Relaxed structures: I4/mmm In(101) on C2/m CuAl(001)

13 cells of In(101) on 5 of CuAl(001), with [17-1] along [1-50]; the film is strained by −0.5% and −1.7% in the plane and +2.0% along its normal. The learned potential PET-MAD placed the film on the substrate, for up to three pairs of terminations. DFT then relaxed up to 6 Å on each side of the interface, with the rest of the substrate held and the rest of the film rigid, and the same atoms of each slab alone.

The interface (Al75Cu75In65), relaxed in r2SCAN+rVV10:
215
Lattice="-10.1554 -5.966 0 10.1554 -5.966 0 0 0 43.2" pbc="T T F"
Cu -0.007 -11.642 7.532
Al -2.038 -10.246 7.526
Al 2.024 -10.246 7.526
Cu -6.101 -5.676 7.532
Cu -2.038 -5.676 7.532
Cu 2.024 -5.676 7.532
Cu 6.086 -5.676 7.532
Al -4.069 -4.28 7.526
Al -0.007 -4.28 7.526
Al 4.056 -4.28 7.526
Al -8.13 -7.05 7.672
Al -4.068 -7.05 7.672
Al -0.006 -7.05 7.672
Al 4.056 -7.05 7.672
Al 8.119 -7.05 7.672
Cu -4.067 -9.438 8.677
Cu -0.005 -9.438 8.677
Cu 4.058 -9.438 8.677
Cu -6.098 -7.894 8.723
Cu -2.036 -7.894 8.723
Cu 2.026 -7.894 8.723
Cu 6.088 -7.894 8.723
Cu -2.036 -3.472 8.677
Cu 2.026 -3.472 8.677
Cu -0.005 -1.928 8.723
Al 0 -11.746 10.019
Al -6.093 -5.78 10.019
Al -2.031 -5.78 10.019
Al 2.031 -5.78 10.019
Al 6.093 -5.78 10.019
Al -2.032 -9.724 10.264
Al 2.03 -9.724 10.264
Al -4.064 -3.759 10.264
Al -0.001 -3.759 10.264
Al 4.061 -3.759 10.264
Al -4.066 -7.752 10.51
Al -0.004 -7.752 10.51
Al 4.058 -7.752 10.51
Al -2.035 -1.786 10.51
Al 2.027 -1.786 10.51
Cu -8.126 -5.642 11.725
Cu -4.064 -5.642 11.725
Cu -0.002 -5.642 11.725
Cu 4.061 -5.642 11.725
Cu 8.123 -5.642 11.725
Cu -0.001 -9.999 11.758
Cu -6.095 -4.033 11.758
Cu -2.033 -4.033 11.758
Cu 2.03 -4.033 11.758
Cu 6.092 -4.033 11.758
Cu -4.062 -7.804 13.04
Cu 0 -7.804 13.04
Cu 4.062 -7.804 13.04
Al -6.093 -6.36 13.014
Al -2.031 -6.36 13.014
Al 2.031 -6.361 13.014
Al 6.093 -6.361 13.014
Cu -2.031 -1.838 13.04
Cu 2.031 -1.838 13.04
Al 0 -0.394 13.014
Al -2.031 -9.248 13.066
Al 2.031 -9.248 13.066
Al -4.062 -3.282 13.066
Al 0 -3.282 13.066
Al 4.062 -3.282 13.066
Cu -8.124 -5.617 14.318
Cu -4.062 -5.617 14.318
Cu 0 -5.617 14.318
Cu 4.062 -5.617 14.318
Cu 8.124 -5.617 14.318
Cu 0 -9.945 14.385
Cu -6.093 -3.979 14.385
Cu -2.031 -3.979 14.385
Cu 2.031 -3.979 14.385
Cu 6.093 -3.979 14.385
Al -4.062 -7.863 15.629
Al 0 -7.863 15.629
Al 4.062 -7.863 15.629
Al -2.031 -1.897 15.629
Al 2.031 -1.897 15.629
Al 0 -11.819 15.845
Al -6.093 -5.853 15.845
Al -2.031 -5.853 15.845
Al 2.031 -5.853 15.845
Al 6.093 -5.853 15.845
Al -2.031 -9.809 16.06
Al 2.031 -9.809 16.06
Al -4.062 -3.843 16.06
Al 0 -3.843 16.06
Al 4.062 -3.844 16.06
Cu -6.093 -7.728 17.304
Cu -2.031 -7.728 17.304
Cu 2.031 -7.728 17.304
Cu 6.093 -7.728 17.304
Cu 0 -1.762 17.304
Cu -8.124 -6.09 17.372
Cu -4.062 -6.09 17.372
Cu 0 -6.09 17.372
Cu 4.062 -6.09 17.372
Cu 8.124 -6.09 17.372
Cu -2.03 -9.872 18.645
Al -4.061 -8.43 18.616
Al 0.001 -8.434 18.63
Al 4.063 -8.434 18.627
Cu 0.003 -3.905 18.649
Al -2.031 -2.465 18.62
Al 2.031 -2.462 18.642
Al -0.001 -11.313 18.664
Cu 2.031 -9.866 18.658
Al -6.091 -5.343 18.663
Al -2.024 -5.345 18.665
Al 2.031 -5.344 18.668
Al 6.088 -5.34 18.664
Cu -4.058 -3.905 18.651
Cu 4.06 -3.903 18.652
Cu -6.086 -7.708 19.933
Cu -2.025 -7.713 19.926
Cu 2.034 -7.704 19.929
Cu 6.09 -7.704 19.921
Cu -8.123 -6.063 19.941
Cu -0.006 -1.75 19.94
Cu -4.045 -6.057 19.97
Cu 0.003 -6.068 19.975
Cu 4.063 -6.061 19.977
Cu 8.109 -6.06 19.967
Al -2.029 -9.964 21.264
Al 2.034 -9.99 21.291
Al -4.04 -3.988 21.276
Al 0.025 -4 21.264
Al 4.041 -3.993 21.276
Al -4.037 -7.898 21.476
Al 0.011 -7.875 21.53
Al 4.061 -7.876 21.518
Al -2.068 -1.927 21.49
Al -0.015 -11.86 21.574
Al -6.07 -5.894 21.577
Al -2.017 -5.907 21.618
Al 2.034 -5.908 21.619
Al 6.083 -5.899 21.619
Al 2.037 -1.84 21.556
Cu -6.067 -8.083 22.837
Cu -6.06 -3.873 22.834
Cu -0.023 -2.123 22.815
Cu -0.008 -9.841 22.853
Cu -2.012 -8.161 22.923
Cu 2.034 -8.179 22.915
Cu -1.969 -3.851 22.914
Cu 2.036 -3.814 22.882
Cu 6.054 -3.837 22.909
Cu 6.067 -8.133 22.956
In -9.539 -6.02 24.438
In -1.368 -6.095 24.492
In -6.644 -5.96 24.459
In 2.036 -6.017 24.509
In 5.465 -5.969 24.504
In -2.072 -10.365 24.599
In -3.975 -4.416 24.603
In -2.066 -1.606 24.649
In -4.012 -7.609 24.655
In 0.233 -3.648 24.883
In 3.774 -8.438 24.989
In 3.727 -3.532 24.995
In 0.412 -8.579 25.107
In -0.961 -6.968 27.522
In -6.298 -5.675 27.475
In 5.286 -5.081 27.535
In -3.259 -4.643 27.522
In 0.581 -0.492 27.454
In -1.745 -10.167 27.578
In -4.047 -7.945 27.616
In 7.665 -7.42 27.593
In 2.144 -6.061 27.597
In 1.607 -9.41 27.683
In 4.646 -8.272 27.743
In -0.192 -3.734 27.728
In 2.876 -2.735 27.691
In 0.231 -10.547 30.322
In 3.356 -9.629 30.322
In -2.112 -8.252 30.322
In 1.012 -7.334 30.322
In -7.581 -6.875 30.322
In 4.137 -6.416 30.322
In -4.456 -5.957 30.322
In 7.262 -5.499 30.322
In -1.331 -5.04 30.322
In 1.794 -4.122 30.322
In 4.918 -3.204 30.322
In -3.675 -2.745 30.322
In -0.55 -1.827 30.322
In -3.406 -9.646 33.017
In -0.281 -8.728 33.017
In 2.843 -7.811 33.017
In -5.75 -7.352 33.017
In 5.968 -6.893 33.017
In -2.625 -6.434 33.017
In 9.093 -5.975 33.017
In 0.5 -5.516 33.017
In -8.093 -5.057 33.017
In 3.625 -4.598 33.017
In -4.969 -4.139 33.017
In -1.844 -3.221 33.017
In 1.281 -2.304 33.017
In -1.573 -10.136 35.755
In 1.551 -9.218 35.755
In 4.676 -8.3 35.755
In -3.917 -7.841 35.755
In -0.792 -6.923 35.755
In 2.333 -6.005 35.755
In -6.261 -5.546 35.755
In 5.457 -5.088 35.755
In -3.136 -4.629 35.755
In -0.011 -3.711 35.755
In 3.114 -2.793 35.755
In -2.354 -1.416 35.755
In 0.77 -0.498 35.755

The strained slab of I4/mmm In(101) alone (In65), relaxed in r2SCAN+rVV10:
65
Lattice="-10.1554 -5.966 0 10.1554 -5.966 0 0 0 24" pbc="T T F"
In -3.449 -9.714 6.558
In -0.324 -8.796 6.558
In 2.8 -7.878 6.558
In -5.793 -7.419 6.558
In 5.925 -6.96 6.558
In -2.668 -6.502 6.558
In 9.05 -6.043 6.558
In 0.457 -5.584 6.558
In -8.136 -5.125 6.558
In 3.582 -4.666 6.558
In -5.011 -4.207 6.558
In -1.887 -3.289 6.558
In 1.238 -2.371 6.558
In -1.694 -10.121 9.295
In 1.431 -9.203 9.295
In 4.556 -8.285 9.295
In -4.037 -7.826 9.295
In 7.68 -7.367 9.295
In -0.913 -6.908 9.295
In 2.212 -5.99 9.295
In -6.381 -5.531 9.295
In 5.337 -5.072 9.295
In -3.256 -4.613 9.295
In -0.131 -3.696 9.295
In 2.993 -2.778 9.295
In 0.65 -0.483 9.295
In 0.216 -10.617 11.98
In 3.341 -9.699 11.98
In -2.127 -8.322 11.98
In 0.997 -7.404 11.98
In -7.596 -6.945 11.98
In 4.122 -6.486 11.98
In -4.471 -6.027 11.98
In 7.247 -5.569 11.98
In -1.346 -5.11 11.98
In 1.779 -4.192 11.98
In 4.903 -3.274 11.98
In -3.69 -2.815 11.98
In -0.565 -1.897 11.98
In -3.421 -9.716 14.674
In -0.296 -8.798 14.674
In 2.828 -7.881 14.674
In -5.765 -7.422 14.674
In 5.953 -6.963 14.674
In -2.64 -6.504 14.674
In 9.078 -6.045 14.674
In 0.485 -5.586 14.674
In -8.108 -5.127 14.674
In 3.61 -4.668 14.674
In -4.984 -4.209 14.674
In -1.859 -3.291 14.674
In 1.266 -2.374 14.674
In -1.588 -10.206 17.413
In 1.536 -9.288 17.413
In 4.661 -8.37 17.413
In -3.932 -7.911 17.413
In -0.807 -6.993 17.413
In 2.318 -6.075 17.413
In -6.276 -5.616 17.413
In 5.442 -5.158 17.413
In -3.151 -4.699 17.413
In -0.026 -3.781 17.413
In 3.099 -2.863 17.413
In -2.37 -1.486 17.413
In 0.755 -0.568 17.413

The interface (Al75Cu75In65), relaxed in r2SCAN+rVV10:
215
Lattice="-10.1554 -5.966 0 10.1554 -5.966 0 0 0 43.2" pbc="T T F"
Al -0.003 -11.887 7.551
Al -2.037 -9.642 7.56
Al 2.025 -9.642 7.56
Al -6.096 -5.921 7.551
Al -2.034 -5.921 7.551
Al 2.028 -5.921 7.551
Al 6.091 -5.921 7.551
Al -4.068 -3.676 7.56
Al -0.006 -3.676 7.56
Al 4.056 -3.676 7.56
Al -4.069 -7.795 7.916
Al -0.007 -7.795 7.916
Al 4.056 -7.795 7.916
Al -2.038 -1.829 7.916
Al 2.025 -1.829 7.916
Cu -8.126 -5.612 9.115
Cu -4.064 -5.612 9.115
Cu -0.002 -5.612 9.115
Cu 4.061 -5.612 9.115
Cu 8.123 -5.612 9.115
Cu -0.003 -9.969 9.152
Cu -6.096 -4.003 9.152
Cu -2.034 -4.003 9.152
Cu 2.028 -4.003 9.152
Cu 6.09 -4.003 9.152
Al -6.095 -6.348 10.426
Al -2.033 -6.348 10.426
Al 2.03 -6.348 10.426
Al 6.092 -6.348 10.426
Al -0.002 -0.382 10.426
Al -2.033 -9.224 10.461
Al 2.029 -9.224 10.461
Cu -4.066 -7.782 10.492
Cu -0.004 -7.782 10.492
Cu 4.058 -7.782 10.492
Al -4.064 -3.258 10.461
Al -0.002 -3.258 10.461
Al 4.06 -3.258 10.461
Cu -2.035 -1.816 10.492
Cu 2.027 -1.816 10.492
Cu -0.002 -9.953 11.775
Cu -8.126 -5.6 11.751
Cu -4.064 -5.6 11.751
Cu -0.002 -5.6 11.751
Cu 4.06 -5.6 11.751
Cu 8.123 -5.6 11.751
Cu -6.095 -3.987 11.775
Cu -2.033 -3.987 11.775
Cu 2.029 -3.987 11.775
Cu 6.091 -3.987 11.775
Al -4.062 -7.863 13.022
Al 0 -7.863 13.022
Al 4.062 -7.863 13.022
Al -2.031 -1.897 13.022
Al 2.031 -1.897 13.022
Al 0 -11.819 13.238
Al -6.093 -5.853 13.238
Al -2.031 -5.853 13.238
Al 2.031 -5.853 13.238
Al 6.093 -5.853 13.238
Al -2.031 -9.809 13.453
Al 2.031 -9.809 13.453
Al -4.062 -3.843 13.453
Al 0 -3.843 13.453
Al 4.062 -3.844 13.453
Cu -6.093 -7.728 14.697
Cu -2.031 -7.728 14.697
Cu 2.031 -7.728 14.697
Cu 6.093 -7.728 14.697
Cu 0 -1.762 14.697
Cu -8.124 -6.09 14.765
Cu -4.062 -6.09 14.765
Cu 0 -6.09 14.765
Cu 4.062 -6.09 14.765
Cu 8.124 -6.09 14.765
Cu -2.031 -9.868 16.043
Cu 2.031 -9.868 16.043
Al -4.062 -8.424 16.017
Al 0 -8.424 16.017
Al 4.062 -8.424 16.017
Cu -4.062 -3.902 16.043
Cu 0 -3.902 16.043
Cu 4.062 -3.902 16.043
Al -2.031 -2.458 16.017
Al 2.031 -2.458 16.017
Al 0 -11.312 16.069
Al -6.093 -5.346 16.069
Al -2.031 -5.346 16.069
Al 2.031 -5.346 16.069
Al 6.093 -5.346 16.069
Cu -6.093 -7.68 17.321
Cu -2.031 -7.68 17.321
Cu 2.031 -7.68 17.321
Cu 6.093 -7.68 17.321
Cu 0 -1.714 17.321
Cu -8.124 -6.043 17.388
Cu -4.062 -6.043 17.388
Cu 0 -6.043 17.388
Cu 4.062 -6.043 17.388
Cu 8.124 -6.043 17.388
Al -2.027 -9.941 18.632
Al 2.031 -9.938 18.634
Al -4.065 -3.966 18.625
Al 0.005 -3.966 18.635
Al 4.064 -3.964 18.63
Al -4.072 -7.934 18.828
Al 0.003 -7.918 18.845
Al 4.067 -7.933 18.826
Al 2.031 -1.951 18.848
Al -2.025 -1.949 18.85
Al -2.031 -5.906 19.043
Al 2.037 -5.907 19.045
Al 0.002 -11.877 19.068
Al -6.094 -5.917 19.074
Al 6.096 -5.914 19.07
Cu 0.004 -9.793 20.32
Cu -2.03 -8.146 20.318
Cu 2.031 -8.147 20.334
Cu -6.111 -3.822 20.315
Cu -2.019 -3.836 20.297
Cu 2.031 -3.837 20.292
Cu 6.113 -3.823 20.322
Cu -6.108 -8.17 20.377
Cu 6.11 -8.17 20.356
Cu 0.003 -2.194 20.369
Al -4.082 -7.391 21.627
Al 4.083 -7.395 21.624
Cu -6.117 -5.982 21.638
Cu -2.027 -5.988 21.604
Cu 2.038 -5.983 21.611
Cu 6.125 -5.992 21.634
Al -4.075 -4.559 21.587
Al 4.089 -4.561 21.602
Cu 0.004 -0.02 21.635
Al -2.014 -10.508 21.67
Al 2.02 -10.501 21.689
Al 0.006 -7.402 21.695
Al 0.006 -4.553 21.676
Al -2.013 -1.455 21.717
Al 2.021 -1.448 21.715
Cu -2.064 -8.181 22.833
Cu -2.062 -3.782 22.829
Cu 2.079 -3.774 22.81
Cu 0.001 -9.644 22.886
Cu 2.071 -8.18 22.865
Cu 6.091 -8.237 22.923
Cu -6.083 -3.736 22.885
Cu 6.103 -3.745 22.9
Cu 0.003 -2.332 22.929
Cu -6.087 -8.211 22.959
In -1.448 -6.002 24.338
In 0.032 -0.037 24.338
In 6.68 -6.058 24.364
In 1.488 -5.954 24.36
In -6.691 -5.945 24.371
In -4.095 -7.593 24.716
In 4.103 -7.627 24.714
In -4.098 -4.374 24.678
In 4.131 -4.376 24.699
In -1.79 -9.65 24.925
In 1.75 -2.43 25.003
In 1.651 -9.508 25.053
In -1.657 -2.522 25.087
In -1.373 -6.357 27.399
In 1.848 -5.542 27.418
In 7.214 -6.854 27.502
In -6.857 -4.996 27.488
In -4.472 -7.312 27.634
In -10.011 -5.965 27.564
In 4.912 -4.545 27.582
In -3.719 -4.115 27.641
In 0.898 -8.585 27.736
In 4.133 -7.841 27.66
In -0.42 -3.322 27.684
In 2.641 -2.193 27.747
In -2.178 -9.576 27.77
In -0.225 -10.02 30.341
In 2.9 -9.103 30.341
In 6.025 -8.185 30.341
In -2.568 -7.726 30.341
In 0.557 -6.808 30.341
In -8.037 -6.349 30.341
In 3.681 -5.89 30.341
In -4.912 -5.431 30.341
In 6.806 -4.972 30.341
In -1.787 -4.513 30.341
In 1.338 -3.596 30.341
In 4.463 -2.678 30.341
In -1.006 -1.301 30.341
In 1.606 -10.497 33.035
In -3.862 -9.12 33.035
In -0.737 -8.202 33.035
In 2.387 -7.285 33.035
In -6.206 -6.826 33.035
In 5.512 -6.367 33.035
In -3.081 -5.908 33.035
In 8.637 -5.449 33.035
In 0.044 -4.99 33.035
In 3.169 -4.072 33.035
In -5.425 -3.613 33.035
In -2.3 -2.695 33.035
In 0.825 -1.777 33.035
In -2.029 -9.609 35.774
In 1.095 -8.692 35.774
In 4.22 -7.774 35.774
In -4.373 -7.315 35.774
In 7.345 -6.856 35.774
In -1.248 -6.397 35.774
In -9.841 -5.938 35.774
In 1.877 -5.479 35.774
In -6.716 -5.02 35.774
In 5.001 -4.561 35.774
In -3.592 -4.102 35.774
In -0.467 -3.185 35.774
In 2.658 -2.267 35.774

The interface (Al75Cu75In65), relaxed in r2SCAN+rVV10:
215
Lattice="-10.1554 -5.966 0 10.1554 -5.966 0 0 0 43.2" pbc="T T F"
Cu -4.063 -9.511 7.372
Cu -0.001 -9.511 7.372
Cu 4.061 -9.511 7.372
Cu -6.097 -7.9 7.42
Cu -2.035 -7.9 7.42
Cu 2.027 -7.901 7.42
Cu 6.089 -7.901 7.42
Cu -2.032 -3.545 7.372
Cu 2.03 -3.545 7.372
Cu -0.004 -1.934 7.42
Al -0.003 -11.751 8.498
Al -6.096 -5.785 8.498
Al -2.034 -5.785 8.498
Al 2.028 -5.785 8.498
Al 6.09 -5.785 8.498
Al -2.033 -9.921 8.571
Al 2.029 -9.921 8.571
Al -4.064 -3.955 8.571
Al -0.002 -3.955 8.571
Al 4.06 -3.955 8.571
Al -4.068 -7.672 8.908
Al -0.006 -7.672 8.908
Al 4.056 -7.672 8.908
Al -2.037 -1.706 8.908
Al 2.025 -1.706 8.908
Cu -0.002 -9.973 10.236
Cu -8.126 -5.62 10.239
Cu -4.064 -5.62 10.239
Cu -0.002 -5.62 10.239
Cu 4.061 -5.62 10.239
Cu 8.123 -5.62 10.239
Cu -6.096 -4.007 10.236
Cu -2.034 -4.007 10.236
Cu 2.029 -4.007 10.236
Cu 6.091 -4.007 10.236
Al -2.032 -9.228 11.512
Al 2.03 -9.228 11.512
Cu -4.065 -7.801 11.501
Cu -0.003 -7.801 11.501
Cu 4.059 -7.801 11.501
Al -6.094 -6.374 11.459
Al -2.032 -6.374 11.459
Al 2.031 -6.374 11.459
Al 6.093 -6.374 11.459
Al -4.063 -3.262 11.512
Al -0.001 -3.262 11.512
Al 4.061 -3.262 11.512
Cu -2.034 -1.835 11.501
Cu 2.028 -1.835 11.501
Al 0 -0.408 11.459
Cu 0 -9.945 12.834
Cu -8.124 -5.617 12.766
Cu -4.062 -5.617 12.766
Cu 0 -5.617 12.766
Cu 4.062 -5.617 12.766
Cu 8.124 -5.617 12.766
Cu -6.093 -3.979 12.834
Cu -2.031 -3.979 12.834
Cu 2.031 -3.979 12.834
Cu 6.093 -3.979 12.834
Al -4.062 -7.863 14.078
Al 0 -7.863 14.078
Al 4.062 -7.863 14.078
Al -2.031 -1.897 14.078
Al 2.031 -1.897 14.078
Al 0 -11.819 14.293
Al -6.093 -5.853 14.293
Al -2.031 -5.853 14.293
Al 2.031 -5.853 14.293
Al 6.093 -5.853 14.293
Al -2.031 -9.809 14.509
Al 2.031 -9.809 14.509
Al -4.062 -3.843 14.509
Al 0 -3.843 14.509
Al 4.062 -3.844 14.509
Cu -6.093 -7.728 15.753
Cu -2.031 -7.728 15.753
Cu 2.031 -7.728 15.753
Cu 6.093 -7.728 15.753
Cu -8.124 -6.09 15.82
Cu -4.062 -6.09 15.82
Cu 0 -6.09 15.82
Cu 4.062 -6.09 15.82
Cu 8.124 -6.09 15.82
Cu 0 -1.762 15.753
Al 0 -11.312 17.124
Cu -2.031 -9.868 17.098
Cu 2.031 -9.868 17.098
Al -4.062 -8.424 17.072
Al 0 -8.424 17.072
Al 4.062 -8.424 17.072
Al -6.093 -5.346 17.124
Al -2.031 -5.346 17.124
Al 2.031 -5.346 17.124
Al 6.093 -5.346 17.124
Cu -4.062 -3.902 17.098
Cu 0 -3.902 17.098
Cu 4.062 -3.902 17.098
Al -2.031 -2.458 17.072
Al 2.031 -2.458 17.072
Cu -6.093 -7.677 18.389
Cu -2.029 -7.679 18.395
Cu 2.031 -7.664 18.375
Cu 6.094 -7.677 18.401
Cu -8.126 -6.054 18.442
Cu -4.06 -6.055 18.442
Cu 0 -6.05 18.445
Cu 4.063 -6.053 18.446
Cu 8.125 -6.058 18.444
Cu 0 -1.709 18.388
Al -2.021 -9.938 19.65
Al 2.033 -9.923 19.647
Al -4.078 -3.976 19.66
Al 0.015 -3.966 19.659
Al 4.043 -3.972 19.661
Al -4.065 -7.951 19.879
Al 0.012 -7.936 19.887
Al 4.047 -7.938 19.888
Al -2.021 -1.979 19.891
Al 2.026 -1.97 19.89
Al 0.006 -11.89 20.15
Al -6.098 -5.925 20.142
Al -2.03 -5.902 20.127
Al 6.09 -5.905 20.141
Al 2.028 -5.94 20.173
Cu -0.002 -9.789 21.368
Cu -6.092 -8.176 21.402
Cu -2.035 -8.19 21.391
Cu 6.09 -8.175 21.38
Cu -6.094 -3.84 21.352
Cu -2.051 -3.814 21.418
Cu 2.03 -3.837 21.361
Cu 6.082 -3.818 21.419
Cu 2.035 -8.197 21.475
Cu 0.007 -2.238 21.456
Al -2.022 -10.593 22.516
Al 2.031 -10.542 22.519
Al 0.014 -4.581 22.556
Al -4.115 -4.512 22.641
Al 4.027 -4.504 22.602
Al 4.101 -7.56 22.703
Al -4.061 -7.459 22.655
Al -0.026 -7.438 22.653
Cu -6.101 -6.01 22.708
Cu -2.051 -5.998 22.653
Cu 6.067 -6.011 22.696
Al 2.064 -1.557 22.704
Al -2.054 -1.518 22.684
Cu 0.009 -0.054 22.704
Cu 2.049 -6.019 22.762
In 1.813 -8.287 24.727
In 6.24 -3.747 24.65
In -2.154 -4.091 24.767
In 0.046 -1.87 24.849
In -0.606 -10.417 25.006
In -1.726 -7.413 24.989
In 3.926 -5.925 25.127
In -7.751 -5.512 25.134
In -5.292 -3.207 25.076
In 3.221 -2.787 25.074
In 6.998 -6.792 25.211
In -4.752 -6.319 25.182
In 0.885 -5.078 25.197
In 0.747 -9.54 27.74
In -2.436 -8.607 27.749
In -3.094 -5.354 27.722
In -0.837 -3.091 27.717
In 6.178 -8.169 27.843
In -5.545 -7.751 27.821
In 3.038 -7.304 27.792
In -8.678 -6.83 27.794
In -0.088 -6.384 27.785
In 8.58 -5.841 27.759
In 5.485 -4.917 27.759
In -6.271 -4.515 27.819
In 2.292 -4.081 27.847
In 2.859 -9.387 30.589
In -0.266 -8.469 30.589
In -3.391 -7.551 30.589
In 5.202 -7.092 30.589
In -6.516 -6.633 30.589
In 2.078 -6.174 30.589
In -9.64 -5.715 30.589
In -1.047 -5.256 30.589
In 7.546 -4.798 30.589
In -4.172 -4.339 30.589
In 4.421 -3.88 30.589
In 1.296 -2.962 30.589
In -1.829 -2.044 30.589
In -0.779 -10.287 33.283
In -3.904 -9.369 33.283
In 4.689 -8.91 33.283
In 1.565 -7.992 33.283
In -1.56 -7.075 33.283
In 7.033 -6.616 33.283
In -4.685 -6.157 33.283
In 3.908 -5.698 33.283
In -7.81 -5.239 33.283
In 0.784 -4.78 33.283
In -2.341 -3.862 33.283
In 3.127 -2.485 33.283
In 0.002 -1.568 33.283
In 1.054 -9.798 36.022
In -2.071 -8.88 36.022
In -5.195 -7.962 36.022
In 3.398 -7.503 36.022
In 0.273 -6.585 36.022
In 8.866 -6.126 36.022
In -2.852 -5.667 36.022
In 5.741 -5.209 36.022
In -5.977 -4.75 36.022
In 2.616 -4.291 36.022
In -0.508 -3.373 36.022
In -3.633 -2.455 36.022
In 1.835 -1.078 36.022
